Relaxed structures from a DFT study of a vacancy of Ge in Ge (Fd-3m)

They can include metastable forms and reference structures, such as a clean host or a free molecule. Learned potentials proposed many of the starting structures, and made any amorphous part.

A periodic cell (Ge215, charge -1, net moment 1 μB), relaxed in HSE06:
215
Lattice="-16.9712 0.0001 0 -0.0001 16.9732 0 0 0 -16.9735" pbc="T T T"
Ge -16.268 0.711 -16.261
Ge -10.607 0.709 -16.264
Ge -4.945 0.707 -16.262
Ge -13.439 3.541 -16.262
Ge -7.776 3.54 -16.262
Ge -16.275 6.376 -16.251
Ge -10.609 6.371 -16.26
Ge -4.944 6.372 -16.255
Ge -16.267 12.021 -16.258
Ge -10.606 12.02 -16.264
Ge -4.942 12.016 -16.256
Ge -7.775 14.85 -16.266
Ge -2.118 14.838 -16.253
Ge -13.438 14.851 -16.264
Ge -2.123 3.559 -16.244
Ge -13.453 9.198 -16.248
Ge -7.761 9.194 -16.249
Ge -2.122 9.197 -16.243
Ge -12.023 2.125 -14.848
Ge -6.359 2.126 -14.847
Ge -0.711 2.13 -14.843
Ge -14.857 4.958 -14.845
Ge -9.191 4.956 -14.846
Ge -3.528 4.992 -14.811
Ge -12.03 7.784 -14.843
Ge -6.332 7.788 -14.82
Ge -0.71 7.789 -14.813
Ge -14.883 10.604 -14.819
Ge -9.189 10.606 -14.847
Ge -3.533 10.612 -14.818
Ge -12.023 13.434 -14.848
Ge -6.36 13.433 -14.849
Ge -0.714 13.411 -14.827
Ge -14.854 16.266 -14.847
Ge -9.191 16.266 -14.849
Ge -3.533 16.261 -14.846
Ge -13.44 0.711 -13.433
Ge -7.775 0.709 -13.433
Ge -2.121 0.708 -13.431
Ge -10.609 3.542 -13.432
Ge -4.944 3.549 -13.431
Ge -16.274 3.552 -13.427
Ge -13.452 6.377 -13.426
Ge -7.767 6.371 -13.432
Ge -2.159 6.454 -13.352
Ge -16.342 9.245 -13.361
Ge -10.608 9.195 -13.431
Ge -4.876 9.158 -13.368
Ge -13.445 12.02 -13.434
Ge -7.77 12.018 -13.433
Ge -2.072 11.955 -13.374
Ge -16.267 14.842 -13.435
Ge -4.942 14.842 -13.431
Ge -10.607 14.85 -13.434
Ge -14.858 2.13 -12.019
Ge -9.187 2.13 -12.02
Ge -3.53 2.131 -12.017
Ge -12.03 4.96 -12.019
Ge -6.335 4.98 -12.014
Ge -0.714 4.99 -12.017
Ge -14.891 7.79 -12.02
Ge -9.185 7.785 -12.018
Ge -12.03 10.604 -12.018
Ge -6.336 10.603 -12.03
Ge -14.877 13.41 -12.016
Ge -9.188 13.432 -12.022
Ge -3.527 13.405 -12.032
Ge -12.027 16.262 -12.02
Ge -6.357 16.261 -12.022
Ge -0.711 16.258 -12.019
Ge -3.313 8.033 -11.76
Ge -0.96 10.38 -11.775
Ge -16.331 11.954 -10.658
Ge -16.27 0.708 -10.608
Ge -10.606 0.707 -10.609
Ge -4.944 0.708 -10.609
Ge -13.46 3.561 -10.606
Ge -7.763 3.552 -10.609
Ge -2.125 3.561 -10.605
Ge -10.608 6.371 -10.608
Ge -4.881 6.432 -10.645
Ge -16.355 6.458 -10.571
Ge -13.459 9.197 -10.607
Ge -7.754 9.191 -10.608
Ge -4.86 11.934 -10.594
Ge -10.607 12.018 -10.609
Ge -13.45 14.838 -10.612
Ge -7.753 14.826 -10.611
Ge -2.119 14.827 -10.61
Ge -0.977 8.036 -9.409
Ge -3.293 10.345 -9.426
Ge -12.031 2.131 -9.197
Ge -6.359 2.126 -9.196
Ge -0.713 2.131 -9.2
Ge -14.894 4.995 -9.202
Ge -9.191 4.954 -9.196
Ge -3.541 4.981 -9.189
Ge -12.03 7.786 -9.2
Ge -6.34 7.768 -9.194
Ge -14.885 10.612 -9.197
Ge -9.185 10.601 -9.202
Ge -12.027 13.432 -9.197
Ge -6.318 13.391 -9.206
Ge -0.698 13.405 -9.202
Ge -14.855 16.261 -9.197
Ge -9.181 16.254 -9.198
Ge -3.527 16.258 -9.202
Ge -16.335 9.16 -7.852
Ge -4.875 9.206 -7.853
Ge -2.135 11.938 -7.863
Ge -13.439 0.708 -7.784
Ge -7.773 0.704 -7.785
Ge -2.121 0.708 -7.785
Ge -16.271 3.549 -7.786
Ge -10.609 3.538 -7.784
Ge -4.945 3.544 -7.785
Ge -13.448 6.372 -7.786
Ge -7.774 6.367 -7.783
Ge -2.087 6.431 -7.845
Ge -10.607 9.193 -7.785
Ge -13.447 12.016 -7.788
Ge -7.762 12.012 -7.791
Ge -16.269 14.842 -7.787
Ge -10.605 14.846 -7.786
Ge -4.938 14.835 -7.791
Ge -14.854 2.126 -6.371
Ge -9.192 2.12 -6.369
Ge -3.534 2.126 -6.37
Ge -12.026 4.955 -6.37
Ge -6.363 4.952 -6.367
Ge -0.716 4.979 -6.392
Ge -14.882 7.788 -6.397
Ge -9.19 7.78 -6.37
Ge -3.537 7.767 -6.386
Ge -12.027 10.606 -6.372
Ge -6.326 10.597 -6.403
Ge -0.699 10.605 -6.39
Ge -14.853 13.434 -6.369
Ge -9.186 13.43 -6.373
Ge -3.524 13.393 -6.408
Ge -12.021 16.264 -6.37
Ge -6.357 16.258 -6.372
Ge -0.708 16.261 -6.372
Ge -16.268 0.709 -4.955
Ge -10.606 0.707 -4.954
Ge -4.944 0.704 -4.956
Ge -13.44 3.54 -4.954
Ge -7.777 3.536 -4.952
Ge -2.121 3.552 -4.966
Ge -16.27 6.371 -4.962
Ge -10.61 6.369 -4.953
Ge -4.947 6.366 -4.954
Ge -13.453 9.194 -4.968
Ge -7.757 9.191 -4.972
Ge -2.121 9.192 -4.974
Ge -16.267 12.019 -4.957
Ge -10.604 12.017 -4.958
Ge -4.939 12.012 -4.966
Ge -13.436 14.85 -4.954
Ge -7.773 14.846 -4.957
Ge -2.119 14.828 -4.975
Ge -12.023 2.123 -3.537
Ge -6.361 2.12 -3.538
Ge -0.71 2.129 -3.542
Ge -14.855 4.956 -3.538
Ge -9.193 4.953 -3.537
Ge -3.534 4.953 -3.538
Ge -12.03 7.782 -3.542
Ge -6.36 7.78 -3.538
Ge -0.712 7.785 -3.543
Ge -14.854 10.606 -3.539
Ge -9.182 10.605 -3.547
Ge -3.528 10.601 -3.543
Ge -12.02 13.434 -3.539
Ge -6.357 13.43 -3.543
Ge -0.708 13.432 -3.539
Ge -14.852 16.266 -3.538
Ge -9.19 16.264 -3.539
Ge -3.532 16.255 -3.547
Ge -13.438 0.709 -2.122
Ge -7.775 0.706 -2.122
Ge -2.12 0.707 -2.123
Ge -16.269 3.542 -2.12
Ge -10.608 3.539 -2.121
Ge -4.946 3.538 -2.12
Ge -13.441 6.371 -2.12
Ge -7.777 6.368 -2.119
Ge -2.122 6.37 -2.121
Ge -16.27 9.195 -2.121
Ge -10.605 9.194 -2.123
Ge -4.945 9.193 -2.121
Ge -13.437 12.02 -2.122
Ge -7.772 12.017 -2.125
Ge -2.121 12.018 -2.121
Ge -10.606 14.849 -2.123
Ge -4.944 14.846 -2.124
Ge -16.266 14.851 -2.121
Ge -14.854 2.125 -0.705
Ge -9.192 2.123 -0.706
Ge -3.533 2.129 -0.698
Ge -12.024 4.955 -0.705
Ge -6.36 4.954 -0.703
Ge -0.711 4.959 -0.699
Ge -14.858 7.784 -0.699
Ge -9.187 7.782 -0.698
Ge -3.53 7.786 -0.698
Ge -12.027 10.607 -0.701
Ge -6.358 10.606 -0.702
Ge -0.712 10.604 -0.698
Ge -14.853 13.434 -0.706
Ge -9.19 13.433 -0.708
Ge -3.533 13.432 -0.702
Ge -12.022 16.266 -0.706
Ge -6.36 16.264 -0.708
Ge -0.71 16.263 -0.701

A periodic cell (Ge215, charge -2, net moment 2 μB), relaxed in HSE06:
215
Lattice="-16.9712 0.0001 0 -0.0001 16.9732 0 0 0 -16.9735" pbc="T T T"
Ge -16.257 0.7 -16.263
Ge -10.601 0.697 -16.26
Ge -4.956 0.701 -16.265
Ge -13.429 3.542 -16.265
Ge -7.785 3.546 -16.26
Ge -2.129 3.543 -16.263
Ge -16.258 6.372 -16.265
Ge -10.607 6.403 -16.267
Ge -4.986 6.401 -16.252
Ge -13.397 9.194 -16.267
Ge -2.132 9.2 -16.26
Ge -16.254 12.017 -16.26
Ge -4.988 12.023 -16.267
Ge -13.4 14.816 -16.252
Ge -7.779 14.814 -16.267
Ge -2.127 14.845 -16.265
Ge -8.034 9.449 -16.01
Ge -10.351 11.767 -16.01
Ge -12.015 2.122 -14.852
Ge -6.371 2.122 -14.852
Ge -0.707 2.122 -14.852
Ge -9.193 4.979 -14.852
Ge -3.554 4.969 -14.855
Ge -0.707 7.786 -14.852
Ge -6.444 7.859 -14.895
Ge -14.822 10.608 -14.852
Ge -3.564 10.608 -14.852
Ge -11.942 13.358 -14.895
Ge -0.707 13.431 -14.852
Ge -14.832 16.248 -14.855
Ge -9.193 16.238 -14.852
Ge -14.832 4.969 -14.849
Ge -11.942 7.859 -14.809
Ge -6.444 13.358 -14.808
Ge -3.554 16.248 -14.849
Ge -10.351 9.449 -13.694
Ge -8.034 11.767 -13.694
Ge -13.4 6.401 -13.452
Ge -4.986 14.816 -13.452
Ge -13.429 0.701 -13.439
Ge -7.785 0.697 -13.444
Ge -2.129 0.7 -13.441
Ge -16.257 3.544 -13.441
Ge -10.601 3.547 -13.444
Ge -4.956 3.542 -13.439
Ge -7.779 6.403 -13.437
Ge -2.127 6.372 -13.439
Ge -16.254 9.2 -13.444
Ge -4.988 9.194 -13.437
Ge -13.397 12.023 -13.437
Ge -2.132 12.016 -13.444
Ge -16.258 14.845 -13.439
Ge -10.607 14.814 -13.437
Ge -9.237 7.859 -12.103
Ge -11.941 10.565 -12.103
Ge -6.444 10.652 -12.103
Ge -9.149 13.358 -12.103
Ge -14.845 2.122 -12.028
Ge -9.193 2.122 -12.029
Ge -3.54 2.121 -12.028
Ge -12.016 4.965 -12.029
Ge -6.374 4.963 -12.033
Ge -0.707 4.955 -12.028
Ge -14.835 7.785 -12.029
Ge -3.549 7.789 -12.033
Ge -0.707 10.608 -12.029
Ge -14.837 13.427 -12.033
Ge -3.55 13.431 -12.029
Ge -12.011 16.253 -12.033
Ge -6.37 16.252 -12.029
Ge -0.708 16.261 -12.028
Ge -16.263 0.706 -10.613
Ge -10.605 0.702 -10.615
Ge -4.956 0.703 -10.615
Ge -13.429 3.541 -10.615
Ge -7.78 3.542 -10.615
Ge -2.123 3.538 -10.613
Ge -16.259 6.372 -10.615
Ge -10.593 6.401 -10.644
Ge -4.955 6.37 -10.613
Ge -13.4 9.208 -10.644
Ge -7.779 9.194 -10.647
Ge -2.127 9.196 -10.615
Ge -16.258 12.021 -10.615
Ge -10.607 12.023 -10.647
Ge -4.986 12.009 -10.644
Ge -13.431 14.847 -10.613
Ge -7.793 14.816 -10.644
Ge -2.126 14.845 -10.615
Ge -12.017 2.122 -9.199
Ge -6.368 2.121 -9.199
Ge -0.707 2.122 -9.197
Ge -14.846 4.954 -9.198
Ge -9.196 4.969 -9.212
Ge -3.539 4.954 -9.198
Ge -12.016 7.785 -9.208
Ge -6.374 7.789 -9.207
Ge -0.707 7.784 -9.199
Ge -14.832 10.605 -9.212
Ge -9.193 10.608 -9.222
Ge -3.554 10.611 -9.212
Ge -12.011 13.427 -9.207
Ge -6.37 13.432 -9.208
Ge -0.708 13.433 -9.199
Ge -9.19 16.248 -9.212
Ge -14.847 16.263 -9.198
Ge -3.539 16.262 -9.198
Ge -13.432 0.706 -7.781
Ge -7.782 0.7 -7.787
Ge -2.123 0.705 -7.782
Ge -16.262 3.538 -7.782
Ge -10.604 3.543 -7.787
Ge -4.953 3.538 -7.781
Ge -13.429 6.371 -7.785
Ge -7.78 6.371 -7.785
Ge -2.123 6.369 -7.781
Ge -16.257 9.198 -7.787
Ge -10.601 9.2 -7.79
Ge -4.956 9.196 -7.785
Ge -13.429 12.021 -7.785
Ge -7.785 12.017 -7.79
Ge -2.129 12.019 -7.787
Ge -16.263 14.848 -7.781
Ge -10.606 14.846 -7.785
Ge -4.956 14.845 -7.785
Ge -14.847 2.122 -6.365
Ge -9.193 2.122 -6.365
Ge -3.538 2.122 -6.365
Ge -12.017 4.955 -6.366
Ge -6.368 4.955 -6.365
Ge -0.707 4.953 -6.365
Ge -14.846 7.784 -6.366
Ge -9.193 7.785 -6.365
Ge -3.54 7.784 -6.365
Ge -12.015 10.608 -6.365
Ge -6.37 10.608 -6.365
Ge -0.707 10.608 -6.365
Ge -14.846 13.433 -6.365
Ge -9.193 13.431 -6.365
Ge -3.54 13.433 -6.366
Ge -12.017 16.262 -6.365
Ge -6.368 16.262 -6.366
Ge -0.707 16.263 -6.365
Ge -16.262 0.706 -4.949
Ge -10.604 0.7 -4.944
Ge -4.953 0.706 -4.949
Ge -13.432 3.538 -4.949
Ge -7.782 3.543 -4.944
Ge -2.123 3.538 -4.949
Ge -16.263 6.369 -4.949
Ge -10.605 6.371 -4.945
Ge -4.956 6.371 -4.946
Ge -13.429 9.196 -4.945
Ge -7.785 9.2 -4.941
Ge -2.129 9.198 -4.943
Ge -16.257 12.019 -4.943
Ge -10.601 12.017 -4.941
Ge -4.956 12.021 -4.945
Ge -13.43 14.845 -4.946
Ge -7.78 14.846 -4.945
Ge -2.123 14.848 -4.949
Ge -12.017 2.121 -3.532
Ge -6.368 2.122 -3.532
Ge -0.707 2.122 -3.533
Ge -14.847 4.954 -3.533
Ge -9.19 4.969 -3.519
Ge -3.539 4.954 -3.532
Ge -12.011 7.789 -3.524
Ge -6.37 7.785 -3.522
Ge -0.708 7.784 -3.532
Ge -14.832 10.611 -3.518
Ge -9.193 10.608 -3.509
Ge -3.554 10.605 -3.518
Ge -12.016 13.431 -3.522
Ge -6.374 13.427 -3.524
Ge -0.707 13.433 -3.532
Ge -9.196 16.248 -3.519
Ge -14.846 16.262 -3.532
Ge -3.539 16.263 -3.533
Ge -13.429 0.703 -2.115
Ge -7.78 0.702 -2.116
Ge -2.123 0.706 -2.118
Ge -16.263 3.538 -2.118
Ge -10.605 3.542 -2.116
Ge -4.956 3.541 -2.115
Ge -13.431 6.37 -2.117
Ge -7.792 6.401 -2.087
Ge -2.126 6.371 -2.115
Ge -16.258 9.196 -2.116
Ge -10.607 9.194 -2.084
Ge -4.986 9.208 -2.086
Ge -13.4 12.009 -2.086
Ge -7.779 12.023 -2.084
Ge -2.127 12.021 -2.116
Ge -16.259 14.845 -2.115
Ge -10.593 14.816 -2.087
Ge -4.955 14.847 -2.117
Ge -14.845 2.121 -0.703
Ge -9.193 2.122 -0.701
Ge -3.54 2.122 -0.703
Ge -12.011 4.963 -0.698
Ge -6.37 4.965 -0.702
Ge -0.708 4.955 -0.703
Ge -14.837 7.79 -0.698
Ge -3.55 7.785 -0.702
Ge -0.707 10.608 -0.701
Ge -14.836 13.431 -0.702
Ge -3.549 13.427 -0.698
Ge -12.016 16.252 -0.702
Ge -6.374 16.253 -0.698
Ge -0.707 16.261 -0.703
Ge -9.149 7.859 -0.628
Ge -6.444 10.565 -0.628
Ge -11.942 10.652 -0.628
Ge -9.237 13.358 -0.628

A periodic cell (Ge215, charge -3, net moment 1 μB), relaxed in HSE06:
215
Lattice="-16.9712 0.0001 0 -0.0001 16.9732 0 0 0 -16.9735" pbc="T T T"
Ge -16.229 0.709 -16.272
Ge -4.985 0.709 -16.261
Ge -7.854 3.466 -16.3
Ge -2.121 3.528 -16.266
Ge -16.248 6.349 -16.266
Ge -10.607 6.337 -16.266
Ge -4.966 6.349 -16.267
Ge -13.43 9.196 -16.268
Ge -7.784 9.196 -16.265
Ge -2.121 9.19 -16.266
Ge -16.252 12.035 -16.275
Ge -4.963 12.036 -16.258
Ge -10.607 12.054 -16.266
Ge -13.35 14.926 -16.347
Ge -2.122 14.86 -16.266
Ge -13.36 3.466 -16.234
Ge -7.865 14.927 -16.186
Ge -11.717 1.908 -15.166
Ge -9.462 16.556 -15.133
Ge -0.693 2.112 -14.861
Ge -14.815 4.917 -14.875
Ge -3.54 4.943 -14.851
Ge -12.014 7.771 -14.859
Ge -6.365 7.78 -14.851
Ge -0.698 7.772 -14.857
Ge -14.842 10.618 -14.854
Ge -9.198 10.622 -14.857
Ge -3.535 10.614 -14.855
Ge -0.697 13.446 -14.855
Ge -12.017 13.49 -14.858
Ge -6.395 13.464 -14.867
Ge -14.795 16.26 -14.873
Ge -3.549 16.271 -14.856
Ge -6.41 2.116 -14.837
Ge -9.182 4.927 -14.842
Ge -13.312 0.747 -13.564
Ge -7.853 0.626 -13.515
Ge -10.641 3.462 -13.52
Ge -13.417 12.043 -13.456
Ge -16.241 14.869 -13.455
Ge -10.526 14.931 -13.531
Ge -2.121 0.707 -13.444
Ge -16.242 3.527 -13.449
Ge -4.963 3.523 -13.447
Ge -13.427 6.348 -13.446
Ge -7.783 6.364 -13.441
Ge -2.116 6.357 -13.442
Ge -16.256 9.193 -13.444
Ge -10.606 9.196 -13.443
Ge -4.947 9.196 -13.439
Ge -7.778 12.033 -13.437
Ge -2.116 12.029 -13.442
Ge -4.964 14.853 -13.438
Ge -14.786 2.097 -12.088
Ge -9.179 2.115 -12.072
Ge -11.997 4.915 -12.061
Ge -9.209 13.467 -12.057
Ge -12 16.262 -12.082
Ge -3.54 2.12 -12.027
Ge -6.367 4.946 -12.025
Ge -0.696 4.939 -12.031
Ge -14.84 7.772 -12.032
Ge -9.192 7.78 -12.024
Ge -3.533 7.775 -12.025
Ge -12.019 10.618 -12.031
Ge -6.367 10.611 -12.025
Ge -0.702 10.61 -12.028
Ge -14.84 13.445 -12.033
Ge -3.537 13.444 -12.029
Ge -6.388 16.286 -12.048
Ge -0.696 16.267 -12.033
Ge -16.232 0.713 -10.641
Ge -10.601 0.709 -10.645
Ge -4.959 0.7 -10.618
Ge -13.424 3.526 -10.632
Ge -7.789 3.522 -10.624
Ge -2.118 3.53 -10.613
Ge -10.608 6.348 -10.626
Ge -16.258 6.36 -10.615
Ge -4.952 6.36 -10.61
Ge -13.429 9.193 -10.616
Ge -7.78 9.196 -10.605
Ge -2.119 9.194 -10.612
Ge -16.256 12.028 -10.616
Ge -10.598 12.038 -10.623
Ge -4.951 12.028 -10.609
Ge -13.416 14.87 -10.634
Ge -7.78 14.854 -10.624
Ge -2.118 14.856 -10.613
Ge -12.012 2.112 -9.209
Ge -6.369 2.12 -9.199
Ge -0.693 2.115 -9.207
Ge -14.841 4.939 -9.206
Ge -9.192 4.942 -9.2
Ge -3.536 4.944 -9.194
Ge -12.016 7.771 -9.203
Ge -6.367 7.775 -9.191
Ge -0.704 7.776 -9.197
Ge -14.844 10.61 -9.199
Ge -9.196 10.615 -9.194
Ge -3.537 10.609 -9.195
Ge -12.017 13.447 -9.206
Ge -6.372 13.444 -9.196
Ge -0.703 13.44 -9.197
Ge -14.839 16.268 -9.206
Ge -9.197 16.272 -9.208
Ge -3.539 16.27 -9.196
Ge -13.428 0.707 -7.781
Ge -7.786 0.707 -7.779
Ge -2.121 0.707 -7.78
Ge -16.258 3.53 -7.783
Ge -10.607 3.528 -7.78
Ge -4.956 3.53 -7.776
Ge -13.43 6.357 -7.785
Ge -7.784 6.357 -7.775
Ge -2.121 6.362 -7.78
Ge -16.261 9.194 -7.782
Ge -10.607 9.191 -7.78
Ge -4.953 9.194 -7.777
Ge -13.431 12.03 -7.786
Ge -7.783 12.03 -7.774
Ge -2.122 12.026 -7.78
Ge -16.259 14.857 -7.784
Ge -10.607 14.861 -7.78
Ge -4.956 14.857 -7.776
Ge -14.845 2.119 -6.36
Ge -9.202 2.112 -6.351
Ge -3.549 2.115 -6.352
Ge -12.022 4.942 -6.36
Ge -6.373 4.939 -6.353
Ge -0.707 4.944 -6.366
Ge -14.847 7.775 -6.368
Ge -9.198 7.771 -6.356
Ge -3.539 7.776 -6.362
Ge -12.018 10.615 -6.365
Ge -6.37 10.61 -6.36
Ge -0.706 10.609 -6.364
Ge -14.843 13.444 -6.364
Ge -9.197 13.447 -6.354
Ge -3.54 13.44 -6.362
Ge -12.017 16.271 -6.351
Ge -6.376 16.268 -6.353
Ge -0.705 16.269 -6.363
Ge -13.434 9.196 -4.954
Ge -16.255 0.7 -4.942
Ge -10.613 0.709 -4.914
Ge -4.982 0.713 -4.919
Ge -13.425 3.522 -4.935
Ge -7.79 3.526 -4.927
Ge -2.125 3.53 -4.946
Ge -10.606 6.348 -4.933
Ge -16.262 6.36 -4.949
Ge -4.957 6.36 -4.945
Ge -7.785 9.193 -4.943
Ge -2.124 9.194 -4.947
Ge -16.263 12.027 -4.95
Ge -10.616 12.038 -4.936
Ge -4.958 12.028 -4.943
Ge -13.435 14.854 -4.936
Ge -7.798 14.87 -4.925
Ge -2.125 14.856 -4.946
Ge -12.035 2.115 -3.487
Ge -6.428 2.097 -3.472
Ge -0.703 2.12 -3.533
Ge -14.847 4.946 -3.534
Ge -9.217 4.915 -3.498
Ge -3.547 4.939 -3.528
Ge -12.022 7.78 -3.535
Ge -6.374 7.772 -3.527
Ge -0.71 7.775 -3.534
Ge -14.847 10.611 -3.534
Ge -9.195 10.618 -3.529
Ge -3.541 10.61 -3.531
Ge -6.374 13.445 -3.526
Ge -0.706 13.444 -3.53
Ge -12.006 13.468 -3.502
Ge -14.826 16.286 -3.512
Ge -9.215 16.262 -3.477
Ge -3.547 16.267 -3.526
Ge -2.122 0.707 -2.115
Ge -16.251 3.523 -2.112
Ge -4.972 3.527 -2.111
Ge -7.787 6.347 -2.113
Ge -13.432 6.364 -2.118
Ge -2.127 6.357 -2.117
Ge -16.267 9.196 -2.121
Ge -10.608 9.196 -2.116
Ge -4.958 9.193 -2.115
Ge -13.436 12.032 -2.122
Ge -7.797 12.043 -2.104
Ge -2.127 12.029 -2.118
Ge -16.25 14.853 -2.121
Ge -4.974 14.869 -2.104
Ge -13.361 0.626 -2.045
Ge -7.903 0.748 -1.995
Ge -10.573 3.461 -2.039
Ge -10.688 14.932 -2.028
Ge -14.804 2.116 -0.722
Ge -3.549 2.112 -0.698
Ge -12.031 4.927 -0.717
Ge -6.399 4.918 -0.684
Ge -0.703 4.943 -0.708
Ge -14.849 7.78 -0.709
Ge -9.2 7.771 -0.7
Ge -3.545 7.772 -0.702
Ge -12.016 10.622 -0.702
Ge -6.372 10.618 -0.705
Ge -0.708 10.614 -0.704
Ge -3.546 13.446 -0.704
Ge -14.82 13.464 -0.693
Ge -9.198 13.49 -0.701
Ge -6.42 16.261 -0.686
Ge -0.694 16.271 -0.703
Ge -9.497 1.908 -0.392
Ge -11.752 16.556 -0.426
